Relaxed structures: CuPd(110) on Mo2N(001) (anti-anatase structure)

The metal film is strained to fit the substrate, and the learned potential PET-MAD placed it. DFT then relaxed the substrate's upper half and the film's two nearest planes, with the rest of the film rigid.

The strained film alone (12 Cu and 12 Pd atoms), relaxed in r2SCAN+rVV10:
24
Lattice="4.2477 0 0 0 8.4955 0 0 0 29.9607" pbc="T T F"
Pd 2.195 0.727 18.009
Cu 0.065 2.145 17.998
Pd 2.195 3.562 18.008
Cu 0.062 4.979 18.016
Pd 2.191 6.393 18.008
Cu 0.062 7.806 18.017
Pd 0.236 0.733 20.145
Cu 2.365 2.145 20.121
Pd 0.236 3.557 20.145
Cu 2.364 4.974 20.133
Pd 0.235 6.393 20.149
Cu 2.363 7.811 20.134
Pd 2.439 0.729 22.28
Cu 0.315 2.145 22.28
Pd 2.439 3.561 22.28
Cu 0.315 4.976 22.28
Pd 2.439 6.393 22.28
Cu 0.315 7.808 22.28
Pd 0.315 0.729 24.377
Cu 2.439 2.145 24.377
Pd 0.315 3.561 24.377
Cu 2.439 4.976 24.377
Pd 0.315 6.393 24.377
Cu 2.439 7.808 24.377

The substrate's slab alone (24 Mo and 12 N atoms), relaxed in r2SCAN+rVV10:
36
Lattice="4.2477 0 0 0 8.4955 0 0 0 29.9607" pbc="T T F"
N 4.247 2.123 5.5
N 4.247 6.371 5.5
Mo 0.012 0.001 5.77
Mo 0.012 4.249 5.77
Mo 2.123 2.125 5.861
Mo 2.123 6.373 5.861
Mo 2.127 4.246 7.546
Mo 2.127 8.494 7.546
Mo 4.241 2.123 7.66
Mo 4.241 6.371 7.66
N 4.247 -0.001 7.765
N 4.247 4.247 7.765
Mo 2.124 2.124 9.612
Mo 2.124 6.372 9.612
N 2.124 0 9.722
N 2.124 4.248 9.722
Mo 0 0 9.832
Mo 0 4.248 9.832
Mo 0.002 2.124 11.483
Mo 0.002 6.372 11.483
N 2.123 2.125 11.718
N 2.123 6.372 11.718
Mo 2.131 0.002 11.791
Mo 2.131 4.249 11.791
N 0.013 2.126 13.591
N 0.013 6.373 13.591
Mo 0.004 0.003 13.726
Mo 0.004 4.25 13.726
Mo 2.131 2.131 13.861
Mo 2.131 6.379 13.861
Mo 2.132 4.239 15.518
Mo 2.132 8.487 15.518
Mo 4.242 2.129 15.604
Mo 4.242 6.376 15.604
N 0.012 0.007 15.89
N 0.012 4.255 15.891

The strained film alone (12 Cu and 12 Pd atoms), relaxed in r2SCAN+rVV10:
24
Lattice="4.2477 0 0 0 8.4955 0 0 0 29.9607" pbc="T T F"
Pd 2.297 0.141 18.113
Cu 0.173 1.558 18.088
Pd 2.297 2.973 18.113
Cu 0.173 4.389 18.088
Pd 2.297 5.804 18.113
Cu 0.173 7.221 18.088
Cu 2.297 1.556 20.244
Cu 2.297 4.388 20.244
Cu 2.297 7.22 20.244
Pd 0.174 0.141 20.251
Pd 0.174 2.972 20.251
Pd 0.174 5.804 20.251
Pd 2.298 0.14 22.406
Cu 0.174 1.556 22.406
Pd 2.298 2.972 22.406
Cu 0.174 4.388 22.406
Pd 2.298 5.804 22.406
Cu 0.174 7.22 22.406
Pd 0.174 0.14 24.503
Cu 2.298 1.556 24.503
Pd 0.174 2.972 24.503
Cu 2.298 4.388 24.503
Pd 0.174 5.804 24.503
Cu 2.298 7.22 24.503
